Relaxed structures from a DFT study of randomly placed Ru atoms on Al sites in RuAl (Pm-3m); 2.8 per 100 lattice sites, or 6% of the Al sites

They can include metastable forms, forms that only their symmetry keeps from distorting, and reference structures, such as a clean host or a free molecule. Many lattices were held, and may come from another functional. Learned potentials proposed many of the starting structures, and made any amorphous part.

A periodic cell (100 Al and 112 Ru atoms), relaxed in PBEsol with the lattice free:
212
Lattice="-0.0016 -11.9067 5.9656 2.9802 -5.9537 -11.9325 14.907 2.9791 2.9834" pbc="T T T"
Ru 2.981 -5.942 -11.907
Al 4.474 -7.455 -10.45
Ru 2.961 -8.937 -8.96
Ru 11.947 -5.952 -8.985
Ru 2.959 -5.932 -8.975
Ru 5.986 -5.945 -8.955
Ru 8.917 -5.942 -8.973
Ru 5.949 -8.936 -8.924
Ru 4.402 -7.35 -7.551
Al 4.462 -13.393 -7.468
Al 4.428 -10.449 -7.492
Al 7.46 -10.44 -7.474
Al 7.444 -7.439 -7.459
Al 10.46 -7.386 -7.5
Al 13.416 -7.45 -7.455
Al 4.483 -4.453 -7.458
Ru 10.429 -4.464 -7.524
Al 13.415 -4.463 -7.452
Al 16.379 -4.465 -7.474
Al 7.465 -4.461 -7.447
Ru 2.983 -14.873 -5.967
Ru 5.965 -14.853 -5.974
Ru 2.977 -11.904 -5.962
Ru 5.963 -11.852 -5.958
Ru 8.932 -11.871 -5.956
Ru 11.923 -11.923 -5.971
Ru 3 -8.93 -5.978
Ru 5.907 -8.932 -6.023
Ru 8.999 -8.932 -6.02
Ru 11.888 -8.915 -5.973
Ru 14.898 -8.937 -5.971
Ru 5.981 -5.994 -5.952
Ru 14.908 -5.964 -5.974
Ru 2.985 -5.95 -5.961
Ru 11.921 -5.949 -5.974
Ru 2.98 -2.988 -5.963
Ru 5.97 -2.997 -5.965
Ru 8.946 -2.991 -5.973
Ru 11.933 -2.984 -5.968
Ru 14.914 -2.973 -5.955
Ru 8.914 -5.987 -5.95
Al 10.43 -16.356 -4.479
Al 4.48 -16.344 -4.484
Al 7.452 -16.33 -4.498
Al 4.479 -13.385 -4.468
Al 10.427 -13.364 -4.472
Al 13.444 -13.358 -4.474
Al 7.417 -13.335 -4.476
Al 4.454 -10.43 -4.471
Al 10.452 -10.441 -4.475
Al 13.399 -10.408 -4.481
Al 16.399 -10.413 -4.48
Ru 7.458 -10.219 -4.473
Ru 7.456 -7.657 -4.459
Al 13.426 -7.458 -4.461
Al 4.468 -7.443 -4.486
Al 10.438 -7.425 -4.473
Al 16.383 -7.45 -4.47
Al 4.482 -4.472 -4.474
Al 7.459 -4.466 -4.452
Al 10.422 -4.474 -4.488
Al 13.416 -4.487 -4.487
Al 16.392 -4.476 -4.475
Al 10.452 -1.508 -4.476
Al 13.432 -1.484 -4.459
Al 16.39 -1.478 -4.465
Ru 1.464 -4.449 -4.436
Ru 2.983 -14.898 -2.978
Ru 5.979 -14.877 -2.985
Ru 11.928 -14.877 -2.995
Ru 14.885 -14.873 -2.98
Ru 8.933 -14.847 -3
Ru 2.983 -11.913 -2.979
Ru 5.969 -11.857 -2.986
Ru 8.929 -11.874 -2.99
Ru 11.926 -11.923 -2.979
Ru 14.903 -11.887 -2.986
Ru 3.01 -8.921 -2.979
Ru 11.891 -8.932 -2.972
Ru 14.903 -8.939 -2.978
Ru 5.964 -6 -3.005
Ru 8.932 -5.991 -2.998
Ru 2.991 -5.948 -2.985
Ru 11.922 -5.949 -2.996
Ru 14.922 -5.95 -2.98
Ru 2.988 -2.975 -2.976
Ru 5.944 -2.977 -2.975
Ru 8.948 -2.974 -2.993
Ru 11.944 -2.989 -3.001
Ru 14.918 -2.979 -2.981
Ru 5.91 -8.936 -2.92
Ru 9.004 -8.942 -2.917
Al 4.484 -13.392 -1.496
Al 7.442 -13.382 -1.49
Al 10.438 -13.404 -1.483
Al 13.426 -13.389 -1.485
Al 16.364 -13.362 -1.516
Al 1.49 -10.422 -1.494
Al 7.458 -10.443 -1.464
Al 13.407 -10.42 -1.492
Al 16.4 -10.418 -1.481
Al 1.495 -7.454 -1.49
Al 7.453 -7.427 -1.481
Al 10.468 -7.395 -1.458
Al 13.423 -7.438 -1.5
Al 16.388 -7.449 -1.474
Al 1.483 -4.458 -1.495
Al 4.477 -4.463 -1.48
Al 7.455 -4.471 -1.513
Al 10.439 -4.453 -1.493
Al 13.423 -4.476 -1.506
Al 16.404 -4.466 -1.486
Al 1.491 -1.474 -1.475
Al 4.481 -1.479 -1.462
Al 7.455 -1.481 -1.496
Al 10.449 -1.502 -1.495
Al 13.415 -1.486 -1.502
Al 4.431 -10.458 -1.443
Al 10.468 -10.472 -1.443
Al 4.446 -7.418 -1.431
Ru 2.966 -11.932 0.012
Ru 5.958 -11.917 0.015
Ru 8.942 -11.939 0.018
Ru 11.94 -11.932 0.013
Ru 14.9 -11.896 0.014
Ru 2.964 -8.937 0.014
Ru 5.958 -8.933 -0.011
Ru 8.951 -8.931 -0.017
Ru 11.932 -8.926 -0.004
Ru 14.901 -8.931 0.003
Ru 2.962 -5.94 -0.004
Ru 5.973 -5.94 -0.006
Ru 8.942 -5.938 -0.01
Ru 11.942 -5.941 0
Ru 14.91 -5.942 0.007
Ru 2.978 -2.986 -0.001
Ru 5.974 -2.971 0
Ru 8.943 -2.966 -0.008
Ru 11.957 -2.991 -0.007
Ru 14.898 -2.981 0.007
Ru 2.995 0.01 0.024
Ru 5.962 0.007 0.019
Ru 8.956 -0.009 0.018
Ru 11.934 0.003 -0.001
Ru 14.892 0.012 0.009
Al 1.487 -13.401 1.502
Al 4.47 -13.413 1.477
Al 7.433 -13.4 1.505
Al 1.491 -10.429 1.506
Al 4.464 -10.422 1.488
Al 7.454 -10.421 1.496
Al 10.438 -10.423 1.477
Al 13.394 -10.4 1.485
Al 16.4 -10.417 1.484
Al 1.484 -7.437 1.495
Al 4.458 -7.425 1.47
Al 7.455 -7.444 1.475
Al 10.451 -7.431 1.462
Al 13.418 -7.441 1.495
Al 1.48 -4.465 1.488
Al 4.486 -4.469 1.482
Al 7.454 -4.458 1.497
Al 10.433 -4.462 1.481
Al 13.41 -4.488 1.516
Al 4.453 -1.532 1.483
Al 7.448 -1.504 1.496
Al 10.475 -1.526 1.475
Al 13.403 -1.486 1.503
Al 10.455 1.496 1.485
Al 13.397 1.513 1.519
Ru 2.999 -11.924 2.991
Ru 5.957 -11.9 2.991
Ru 8.946 -11.906 2.984
Ru 11.92 -11.904 2.981
Ru 14.901 -11.895 2.984
Ru 2.99 -8.925 2.983
Ru 5.959 -8.928 2.979
Ru 8.949 -8.933 2.972
Ru 11.905 -8.924 2.98
Ru 14.903 -8.942 2.982
Ru 5.964 -5.975 2.976
Ru 8.961 -5.976 2.961
Ru 11.921 -5.956 2.99
Ru 14.911 -5.964 2.994
Ru 2.976 -5.944 2.977
Ru 5.957 -2.97 3.011
Ru 8.953 -2.966 2.975
Ru 11.92 -2.994 2.986
Ru 14.905 -2.981 2.964
Ru 11.903 -0.001 2.982
Ru 14.895 0.003 2.979
Al 7.493 -4.507 4.427
Al 13.393 -1.504 4.444
Al 1.493 -10.424 4.479
Al 4.474 -10.406 4.481
Ru 7.461 -10.411 4.525
Al 10.428 -10.421 4.476
Al 13.402 -10.404 4.474
Al 13.416 -7.452 4.477
Al 4.46 -7.415 4.474
Al 7.46 -7.449 4.461
Al 10.438 -7.438 4.474
Al 10.417 -4.464 4.479
Al 13.419 -4.468 4.471
Ru 5.955 -8.889 5.976
Ru 8.952 -8.915 5.982
Ru 11.912 -8.922 5.966
Ru 14.901 -8.939 5.976
Ru 14.907 -5.958 5.966
Ru 11.928 -5.945 5.96
Ru 14.888 -2.97 5.95
Al 13.415 -7.439 7.464

A periodic cell (100 Al and 112 Ru atoms), relaxed in PBEsol with the lattice free:
212
Lattice="-2.9781 5.966 -11.9242 2.978 -11.9299 -5.9611 -14.8847 -2.9809 -0.0006" pbc="T T T"
Al -13.396 -7.456 -16.396
Al -10.436 -7.463 -16.392
Al -7.447 -7.462 -16.387
Al -4.458 -7.471 -16.385
Al -7.443 -4.464 -16.407
Al -4.449 -4.453 -16.411
Ru -1.485 -4.47 -16.391
Ru -11.911 -8.965 -14.905
Ru -8.94 -8.966 -14.907
Ru -11.906 -5.958 -14.907
Ru -8.936 -5.961 -14.909
Ru -5.948 -5.968 -14.904
Ru -2.99 -5.964 -14.873
Ru 0.008 -5.966 -14.901
Ru -14.859 -5.943 -14.914
Ru -14.879 -2.991 -14.905
Ru -11.905 -2.972 -14.905
Ru -8.935 -2.991 -14.911
Ru -5.952 -2.975 -14.925
Ru -2.974 -2.967 -14.919
Al -4.508 -4.429 -13.453
Al -1.447 -4.436 -13.462
Al -10.434 -10.45 -13.405
Al -13.393 -10.443 -13.384
Al -13.377 -7.458 -13.416
Al -10.416 -7.462 -13.417
Ru -7.448 -7.458 -13.42
Al -4.501 -7.483 -13.411
Al -1.47 -7.477 -13.42
Al -13.372 -4.453 -13.396
Al -10.422 -4.469 -13.411
Al -7.438 -4.47 -13.425
Al -16.376 -1.502 -13.415
Al -13.399 -1.498 -13.409
Al -10.41 -1.502 -13.406
Al -7.444 -1.495 -13.415
Al -4.485 -1.484 -13.402
Al -1.483 -1.485 -13.41
Al -7.445 1.485 -13.409
Al -4.465 1.491 -13.409
Ru -2.98 -9.03 -11.965
Ru -2.983 -5.912 -11.999
Ru -2.979 -3.006 -11.956
Ru -11.905 -8.959 -11.912
Ru -8.924 -8.961 -11.917
Ru -5.916 -8.953 -11.899
Ru -0.03 -8.935 -11.902
Ru -14.869 -5.965 -11.946
Ru -11.893 -5.973 -11.926
Ru -8.909 -5.972 -11.931
Ru -5.91 -5.983 -11.912
Ru -0.041 -5.977 -11.924
Ru -14.888 -2.982 -11.908
Ru -11.907 -2.976 -11.909
Ru -8.929 -3 -11.911
Ru -5.961 -2.996 -11.913
Ru -14.891 -0.004 -11.925
Ru -11.911 -0.002 -11.923
Ru -8.931 -0.004 -11.919
Ru -5.948 -0.003 -11.912
Ru -2.976 -0.004 -11.928
Ru -14.899 2.987 -11.939
Ru -11.925 2.99 -11.925
Ru -8.927 2.986 -11.916
Ru -5.953 2.998 -11.928
Ru -2.971 2.998 -11.935
Al -1.503 -1.523 -10.455
Al -16.377 1.499 -10.451
Al -13.422 1.483 -10.459
Al -10.429 1.514 -10.479
Al -7.422 1.486 -10.455
Al -4.469 -10.462 -10.404
Al -13.432 -10.422 -10.416
Al -10.442 -10.442 -10.402
Al -7.437 -10.405 -10.387
Al -13.406 -7.456 -10.44
Al -10.421 -7.453 -10.429
Al -7.416 -7.454 -10.433
Ru -4.252 -7.454 -10.435
Ru -1.692 -7.452 -10.436
Al -13.395 -4.481 -10.442
Al -10.429 -4.494 -10.448
Al -7.429 -4.481 -10.432
Al -4.456 -4.456 -10.442
Al -1.47 -4.453 -10.443
Al -13.401 -1.485 -10.424
Al -10.422 -1.49 -10.448
Al -7.445 -1.497 -10.432
Al -4.453 -1.503 -10.443
Al -4.445 1.51 -10.444
Al -1.496 1.493 -10.44
Al -4.465 4.468 -10.419
Ru -5.903 -8.926 -8.955
Ru -8.915 -5.951 -8.956
Ru -5.907 -5.962 -8.971
Ru -0.044 -5.961 -8.96
Ru -11.903 0.021 -8.951
Ru -8.956 0.011 -8.968
Ru -5.947 -0.016 -8.954
Ru -2.963 -0.015 -8.96
Ru -11.93 -11.928 -8.933
Ru -8.932 -11.928 -8.95
Ru -5.964 -11.929 -8.939
Ru -2.976 -9.001 -8.883
Ru -11.926 -8.929 -8.942
Ru -8.923 -8.93 -8.949
Ru -0.041 -8.926 -8.936
Ru -14.88 -5.951 -8.945
Ru -11.912 -5.953 -8.945
Ru -2.975 -5.901 -8.892
Ru -14.89 -2.985 -8.945
Ru -11.898 -2.982 -8.948
Ru -8.946 -2.983 -8.948
Ru -5.959 -2.976 -8.937
Ru -2.985 -3.011 -8.938
Ru -14.89 -0.004 -8.937
Ru -8.941 2.96 -8.949
Ru -5.962 2.971 -8.918
Ru -2.95 2.994 -8.942
Al -10.419 -13.418 -7.463
Al -10.409 -10.417 -7.479
Al -7.448 -10.435 -7.45
Al -10.419 -7.441 -7.461
Al -7.427 -7.446 -7.464
Al -1.485 -7.433 -7.457
Al 1.481 -7.438 -7.468
Al -13.396 -4.462 -7.451
Al -10.418 -4.488 -7.457
Al -7.446 -4.462 -7.452
Al -10.425 -1.483 -7.453
Al -4.465 -1.486 -7.451
Al -1.495 -1.499 -7.453
Al -7.472 1.44 -7.495
Al -10.426 1.507 -7.455
Al -4.415 1.462 -7.496
Al -1.483 1.481 -7.451
Al -4.5 -10.487 -7.408
Al -1.454 -10.476 -7.416
Al 1.494 -10.442 -7.441
Al -13.395 -7.443 -7.443
Al -4.487 -7.441 -7.444
Al -4.502 -4.437 -7.416
Al -1.45 -4.424 -7.413
Ru -13.353 -1.495 -7.447
Ru -7.494 -1.489 -7.442
Ru -11.902 -11.918 -5.965
Ru -8.949 -11.925 -5.97
Ru -11.904 -8.951 -5.97
Ru -8.933 -8.931 -5.974
Ru -5.957 -8.942 -5.971
Ru -2.972 -8.944 -6.002
Ru 0.009 -8.936 -5.973
Ru -11.904 -5.952 -5.959
Ru -8.929 -5.956 -5.963
Ru -2.978 -5.955 -5.99
Ru 0.004 -5.966 -5.966
Ru -5.96 -5.947 -5.959
Ru -14.888 -2.98 -5.956
Ru -8.953 -2.983 -5.953
Ru -5.965 -2.964 -5.952
Ru -14.902 -0.004 -5.953
Ru -11.903 0.022 -5.951
Ru -8.954 0.026 -5.955
Ru -5.948 0.027 -5.97
Ru -2.97 0.001 -5.956
Ru -5.972 -11.941 -5.937
Ru -2.96 -11.943 -5.935
Ru 0.012 -11.942 -5.943
Ru -11.889 -2.987 -5.948
Ru -2.991 -2.973 -5.946
Ru 0.006 -2.956 -5.942
Al -10.403 -10.42 -4.481
Al -7.463 -10.421 -4.491
Al -13.394 -7.458 -4.476
Al -10.419 -7.457 -4.475
Al -7.44 -7.453 -4.48
Al -4.465 -7.455 -4.478
Al 1.494 -7.451 -4.477
Al -1.497 -7.447 -4.484
Al -13.39 -4.474 -4.457
Al -7.449 -4.478 -4.463
Al -4.455 -4.487 -4.458
Al -1.488 -4.477 -4.473
Al -13.404 -1.484 -4.473
Al -10.421 -1.482 -4.457
Al -7.445 -1.475 -4.471
Al -4.465 -1.482 -4.46
Al -1.509 1.5 -4.46
Al -10.413 -4.507 -4.435
Al -1.508 -1.499 -4.448
Al -4.425 1.488 -4.449
Ru -11.907 -5.981 -2.977
Ru -8.922 -5.977 -2.967
Ru -5.959 -5.97 -2.976
Ru -2.977 -5.966 -2.981
Ru -0.004 -5.977 -2.98
Ru -14.886 -2.98 -2.986
Ru -11.904 -2.979 -2.994
Ru -8.931 -2.982 -2.986
Ru -5.958 -2.985 -2.992
Ru -2.98 -2.988 -2.973
Ru 0.002 -2.994 -2.982
Ru -5.948 0.025 -2.979
Ru -2.971 -0.004 -2.956
Al -13.381 -4.481 -1.514
Al -10.422 -4.477 -1.493
Al -7.442 -4.465 -1.485
Al -10.428 -1.485 -1.493
Al -7.441 -1.486 -1.489
Al -4.485 -1.505 -1.503
Al -1.481 -1.498 -1.497
Ru -14.881 -2.985 -0.004

A periodic cell (100 Al and 112 Ru atoms), relaxed in PBEsol with the lattice free:
212
Lattice="0.0004 -5.9577 11.9124 -8.9559 8.9421 5.9586 -11.9407 -8.9406 -2.9806" pbc="T T T"
Al -10.46 -7.459 -1.479
Al -13.431 -7.444 -1.489
Ru -11.948 -8.937 0.019
Ru -14.928 -5.954 -0.001
Ru -11.942 -5.966 0.01
Ru -8.954 -5.962 -0.005
Ru -8.959 -2.977 0
Ru -5.957 -2.975 -0.002
Al -10.445 -7.454 1.49
Al -13.444 -7.441 1.491
Al -16.422 -4.457 1.485
Al -13.442 -4.467 1.489
Al -10.455 -4.469 1.495
Al -7.459 -4.472 1.479
Al -4.462 -4.476 1.493
Al -13.43 -1.49 1.487
Al -10.47 -1.466 1.505
Al -7.466 -1.482 1.494
Al -4.451 -1.472 1.508
Al -1.488 -1.489 1.501
Al -4.474 1.493 1.492
Ru -5.965 -2.972 2.949
Ru -11.949 -8.939 2.982
Ru -8.964 -8.944 2.981
Ru -14.944 -5.966 2.981
Ru -11.946 -5.97 2.98
Ru -8.954 -5.962 2.962
Ru -5.967 -5.968 2.959
Ru -17.922 -2.958 2.976
Ru -14.93 -2.96 2.971
Ru -11.95 -2.98 2.982
Ru -8.952 -2.971 2.964
Ru -2.979 -2.982 2.987
Ru -20.893 -0.004 2.99
Ru -17.916 -0.001 2.983
Ru -14.923 0.008 2.972
Ru -11.957 0.006 2.996
Ru -8.955 0.007 2.993
Ru -5.969 0.002 2.975
Ru -2.984 0.007 2.998
Ru -8.961 2.986 2.973
Ru -5.976 2.991 2.974
Al -10.465 -10.443 4.424
Al -13.458 -4.479 4.441
Al -10.442 -4.451 4.42
Al -7.443 -4.484 4.43
Al -4.485 -4.475 4.424
Al -16.432 -4.445 4.448
Ru -13.449 -10.426 4.47
Al -7.466 -7.453 4.468
Al -13.442 -7.448 4.471
Al -10.441 -7.437 4.451
Al -19.425 -1.501 4.491
Al -16.412 -1.494 4.478
Al -13.429 -1.506 4.48
Al -10.448 -1.494 4.466
Al -7.453 -1.496 4.456
Al -4.487 -1.493 4.462
Al -1.498 -1.491 4.478
Al -16.413 1.497 4.465
Al -13.435 1.503 4.462
Al -10.45 1.498 4.461
Al -7.451 1.511 4.451
Al -4.497 1.51 4.453
Al -13.399 4.474 4.495
Al -10.452 4.468 4.469
Al -7.469 4.48 4.465
Ru -11.933 -11.911 5.948
Ru -11.923 -8.932 5.949
Ru -11.932 -5.938 5.941
Ru -8.957 -5.935 5.943
Ru -8.945 -2.995 5.944
Ru -5.975 -3.001 5.939
Ru -17.908 0.004 5.947
Ru -14.908 0.007 5.946
Ru -8.944 0 5.95
Ru -5.977 0.002 5.945
Ru -14.943 -8.94 5.952
Ru -8.985 -8.944 5.955
Ru -14.94 -5.969 5.958
Ru -5.972 -5.961 5.956
Ru -17.909 -2.974 5.959
Ru -14.918 -2.997 5.956
Ru -11.94 -3 5.95
Ru -2.991 -2.984 5.95
Ru -11.936 -0.005 5.958
Ru -3.003 0.001 5.961
Ru -14.916 2.985 5.954
Ru -11.939 2.964 5.965
Ru -8.951 2.973 5.955
Ru -5.975 2.995 5.953
Ru -11.935 5.967 5.97
Ru -8.964 5.958 5.96
Al -13.425 -10.423 7.441
Al -10.461 -10.434 7.443
Ru -13.405 -7.447 7.434
Al -10.445 -7.409 7.441
Al -4.46 -7.432 7.427
Al -16.419 -4.461 7.449
Al -13.447 -4.482 7.45
Al -10.441 -4.456 7.443
Al -7.451 -4.488 7.447
Al -4.484 -4.469 7.443
Al -1.493 -4.466 7.448
Al -19.4 -1.489 7.442
Al -16.411 -1.488 7.449
Al -13.431 -1.497 7.447
Ru -10.426 -1.491 7.439
Al -7.455 -1.497 7.445
Al -4.504 -1.511 7.431
Al -16.413 1.475 7.447
Al -10.437 1.482 7.445
Al -7.447 1.493 7.446
Al -4.496 1.491 7.438
Ru -7.498 -7.487 7.452
Al -16.431 -7.436 7.464
Al -13.426 1.473 7.459
Al -10.445 4.467 7.452
Al -7.466 4.473 7.451
Ru -11.922 -11.917 8.928
Ru -8.971 -11.91 8.938
Ru -14.928 -8.938 8.918
Ru -11.917 -8.935 8.925
Ru -8.985 -8.945 8.943
Ru -5.952 -8.943 8.935
Ru -5.964 -5.977 8.933
Ru -11.934 -5.935 8.936
Ru -8.962 -5.945 8.941
Ru -2.992 -5.937 8.938
Ru -17.919 -2.982 8.937
Ru -11.933 -2.994 8.932
Ru -8.945 -2.997 8.942
Ru -5.972 -3.004 8.945
Ru -2.991 -2.973 8.936
Ru -14.915 -0.004 8.948
Ru -11.931 -0.002 8.933
Ru -8.939 0 8.939
Ru -5.965 0.002 8.939
Ru -11.934 2.963 8.931
Ru -8.947 2.965 8.932
Ru -5.954 2.986 8.929
Ru -17.899 -5.952 8.958
Ru -14.932 -5.961 8.951
Ru -14.92 -2.992 8.952
Ru -8.956 5.954 8.954
Al -13.427 -10.429 10.426
Ru -7.454 -10.419 10.42
Al -16.423 -7.455 10.424
Al -13.417 -7.464 10.399
Al -7.464 -7.452 10.417
Al -10.455 -7.436 10.436
Al -4.457 -7.442 10.429
Al -19.407 -4.47 10.418
Al -13.444 -4.474 10.44
Al -1.489 -4.471 10.431
Al -16.42 -1.486 10.414
Al -13.415 -1.49 10.402
Al -10.443 -1.493 10.42
Al -7.45 -1.492 10.427
Al -4.493 -1.498 10.427
Al -13.441 1.506 10.431
Al -10.445 1.502 10.431
Al -7.44 1.509 10.443
Al -10.45 4.458 10.413
Al -7.44 4.45 10.413
Al -10.465 -10.442 10.464
Al -7.444 -4.485 10.452
Al -4.477 -4.471 10.461
Al -16.435 -4.445 10.453
Al -10.444 -4.45 10.465
Ru -14.925 -8.928 11.895
Ru -11.934 -8.935 11.913
Ru -17.915 -5.964 11.913
Ru -14.931 -5.961 11.902
Ru -11.951 -5.961 11.902
Ru -8.958 -5.973 11.914
Ru -5.961 -5.978 11.916
Ru -2.973 -5.955 11.923
Ru -17.937 -2.965 11.923
Ru -14.925 -2.962 11.926
Ru -11.949 -2.972 11.904
Ru -8.949 -2.975 11.912
Ru -5.975 -2.975 11.928
Ru -2.98 -2.965 11.909
Ru -14.924 0 11.925
Ru -11.942 0.008 11.891
Ru -8.955 0.005 11.896
Ru -5.962 -0.003 11.921
Ru -11.949 3.007 11.906
Ru -8.956 2.998 11.908
Ru -8.961 5.953 11.902
Al -16.418 -7.44 13.396
Al -19.408 -4.497 13.403
Al -13.424 -4.478 13.383
Al -10.451 -4.467 13.4
Al -7.466 -4.473 13.399
Ru -16.42 -4.432 13.417
Al -16.429 -1.477 13.406
Al -13.409 -1.477 13.393
Al -10.454 -1.481 13.398
Al -7.471 -1.477 13.401
Al -4.484 -1.493 13.415
Al -10.453 1.497 13.395
Al -7.485 1.482 13.384
Ru -14.911 -2.958 14.892
Ru -11.952 -2.977 14.886
Ru -11.948 0.009 14.89
Ru -8.966 0.006 14.892
Ru -5.979 0.018 14.893
Ru -8.95 2.989 14.888
Al -10.451 1.503 16.376
Al -7.479 1.492 16.381
